Relaxed point defects in Dy5Tm3Ir2In2 (F-43m)

Each is one defect in a periodic cell, named by the atoms that it adds and removes. Nearby atoms may have rearranged, and its site needn't be the most stable one. Unless it was free, the lattice is the bulk crystal's, which may come from another functional.

One Dy vacancy (Dy19In8Ir8Tm12), relaxed in r2SCAN:
47
Lattice="6.7656 0 6.7656 0 -6.7656 -6.7656 27.0623 0 0" pbc="T T T"
Dy 14.848 -5.449 -5.398
In 4.581 -4.445 -4.41
Tm 20.325 -6.738 -4.217
Dy 23.706 -5.978 -3.437
Dy 12.766 -3.37 -3.37
Dy 26.307 -3.391 -3.371
Dy 10.135 -5.931 -3.307
Dy 7.6 -3.396 -3.307
Tm 27.176 -6.652 -2.968
In 15.769 -4.528 -2.233
In 2.338 -4.428 -2.209
In 4.564 -2.202 -2.085
Ir 21.779 -5.284 -1.502
Dy 5.445 -5.484 -1.351
Dy 18.973 -5.411 -1.353
Ir 12.065 -1.466 -1.431
Ir 8.294 -5.237 -1.283
Dy 23.662 -3.4 -0.799
Dy 10.199 -3.332 -0.706
Tm 29.553 -6.749 -0.074
Tm 27.079 -4.275 -0.074
Tm 24.537 -6.761 -0.047
Tm 20.302 -2.525 -0.047
Tm 10.564 -6.617 0.146
Tm 13.528 -4.14 0.077
Tm 6.914 -2.967 0.146
Tm 9.391 -0.003 0.077
Dy 16.942 -3.355 0.763
Dy 30.451 -3.377 0.837
Dy 25.704 -1.359 1.244
Dy 12.237 -1.294 1.447
Ir 18.795 -5.262 1.474
Ir 32.472 -5.282 1.482
Ir 15.035 -1.501 1.474
Ir 28.546 -1.356 1.482
In 24.818 -4.508 2.227
In 22.555 -2.245 2.227
In 9.086 -2.185 2.356
Tm 6.702 -0.064 2.41
Dy 27.85 -3.357 3.328
Dy 16.927 -0.765 3.396
Dy 30.437 -0.755 3.394
In 24.851 -2.212 4.461
Tm 13.512 -0.019 4.453
Ir 32.34 -1.488 5.244
Dy 8.047 -1.321 5.414
Dy 21.651 -1.324 5.413

One Tm vacancy (Dy20In8Ir8Tm11), relaxed in r2SCAN:
47
Lattice="6.7656 0 6.7656 0 -6.7656 -6.7656 27.0623 0 0" pbc="T T T"
Dy 14.861 -5.415 -5.406
Ir 12.033 -5.292 -5.279
In 4.537 -4.53 -4.518
Tm 6.794 -6.765 -4.187
Tm 20.277 -6.761 -4.213
Dy 23.672 -5.969 -3.408
Dy 21.061 -3.407 -3.359
Dy 26.34 -3.391 -3.375
Dy 10.183 -6.007 -3.33
Tm 27.078 -6.76 -2.625
In 2.273 -4.499 -2.266
In 15.775 -4.521 -2.245
In 4.537 -2.247 -2.235
Ir 21.79 -5.306 -1.459
Ir 8.135 -5.218 -1.547
Ir 12.033 -1.486 -1.474
Dy 14.861 -1.359 -1.351
Dy 5.38 -5.437 -1.329
Dy 18.955 -5.433 -1.333
Dy 10.183 -3.435 -0.759
Dy 23.672 -3.358 -0.796
Tm 24.477 -6.748 -0.018
Tm 29.529 -6.739 -0.027
Tm 13.513 -4.271 0.013
Tm 27.078 -4.141 -0.005
Tm 6.794 -2.579 -0.001
Tm 20.277 -2.553 -0.004
Tm 9.337 -0.024 0.024
Dy 16.909 -3.387 0.775
Dy 30.476 -3.342 0.768
Dy 8.184 -5.478 1.275
Dy 25.662 -1.309 1.309
Dy 12.207 -1.351 1.351
Ir 32.4 -5.258 1.488
Ir 15.037 -1.451 1.451
Ir 28.419 -1.545 1.545
In 24.809 -4.507 2.247
In 22.545 -2.238 2.238
In 9.039 -2.273 2.273
Dy 30.476 -0.768 3.342
Dy 14.318 -3.354 3.354
Dy 19.526 -3.381 3.381
Dy 16.909 -0.775 3.387
Tm 13.513 -0.013 4.271
In 24.809 -2.247 4.507
Ir 32.4 -1.488 5.258
Dy 8.184 -1.275 5.478

One Ir vacancy (Dy20In8Ir7Tm12), relaxed in r2SCAN:
47
Lattice="6.7656 0 6.7656 0 -6.7656 -6.7656 27.0623 0 0" pbc="T T T"
Tm 9.235 -6.716 -6.683
Dy 1.357 -5.408 -5.4
Ir 12.076 -5.318 -5.315
In 18.04 -4.526 -4.512
Tm 20.374 -6.688 -4.308
Dy 23.695 -5.979 -3.375
Dy 10.152 -5.937 -3.373
Dy 7.594 -3.38 -3.373
Dy 26.269 -3.385 -3.382
Tm 13.537 -6.76 -2.573
Tm 27.069 -6.759 -2.556
In 2.266 -4.5 -2.254
In 15.775 -4.522 -2.243
In 18.033 -2.263 -2.24
Ir 21.716 -5.346 -1.508
Dy 18.937 -5.425 -1.352
Ir 8.262 -5.269 -1.416
Dy 14.872 -1.359 -1.352
Dy 5.429 -5.407 -1.337
Dy 1.359 -1.336 -1.337
Dy 10.138 -3.393 -0.82
Dy 23.676 -3.386 -0.802
Tm 10.962 -6.752 0.002
Tm 29.655 -6.764 -0.025
Tm 27.063 -4.173 -0.025
Tm 6.78 -2.57 0.002
Tm 20.293 -2.561 0.006
Tm 17.735 -0.004 0.006
Tm 13.58 -4.296 0.083
Dy 16.928 -3.368 0.816
Dy 30.442 -3.386 0.796
Dy 21.636 -5.426 1.326
Dy 25.727 -1.335 1.345
Dy 12.178 -1.353 1.357
Ir 32.365 -5.289 1.469
Ir 14.979 -1.455 1.451
Ir 28.539 -1.462 1.469
In 11.293 -4.495 2.254
In 22.536 -2.256 2.254
In 9.036 -2.238 2.254
Tm 6.747 -0.018 2.609
Dy 19.476 -3.405 3.356
Dy 27.848 -3.368 3.391
Dy 16.892 -0.82 3.356
Dy 30.443 -0.793 3.383
In 11.299 -2.232 4.51
Ir 32.361 -1.467 5.296

One In vacancy (Dy20In7Ir8Tm12), relaxed in r2SCAN:
47
Lattice="6.7656 0 6.7656 0 -6.7656 -6.7656 27.0623 0 0" pbc="T T T"
Tm 17.746 -6.76 -6.756
Dy 1.332 -5.433 -5.419
Ir 12.079 -5.315 -5.246
In 4.499 -4.513 -4.506
In 18.053 -4.508 -4.509
Tm 20.31 -6.752 -4.18
Dy 23.684 -5.973 -3.386
Dy 10.128 -5.931 -3.394
Dy 7.6 -3.403 -3.394
Dy 12.748 -3.379 -3.37
Tm 13.54 -6.757 -2.589
In 2.265 -4.5 -2.284
In 15.783 -4.513 -2.225
In 18.048 -2.249 -2.242
Ir 8.243 -5.288 -1.457
Ir 21.763 -5.299 -1.476
Ir 12.061 -1.47 -1.458
Dy 5.429 -5.464 -1.373
Dy 18.95 -5.424 -1.308
Dy 14.873 -1.346 -1.308
Dy 10.15 -3.381 -0.776
Dy 23.673 -3.389 -0.792
Tm 29.622 -6.748 -0.021
Tm 13.504 -4.232 0.017
Tm 27.08 -4.206 -0.021
Tm 6.761 -2.586 -0.009
Tm 20.302 -2.55 0.01
Tm 9.299 -0.027 0.017
Dy 16.908 -3.388 0.808
Dy 30.435 -3.393 0.816
Dy 21.656 -5.406 1.345
Dy 12.178 -1.354 1.321
Dy 25.728 -1.334 1.333
Ir 32.353 -5.272 1.43
Ir 28.556 -1.475 1.43
Ir 14.982 -1.452 1.52
In 9.018 -2.266 2.26
In 22.554 -2.244 2.257
Tm 6.744 -0.021 2.511
Dy 27.855 -3.379 3.38
Dy 33.038 -3.389 3.368
Dy 16.918 -0.783 3.395
Dy 30.438 -0.789 3.368
Tm 27.059 -0.003 4.216
Ir 32.349 -1.478 5.283
Dy 8.068 -1.337 5.393
Tm 10.945 -0.004 6.757
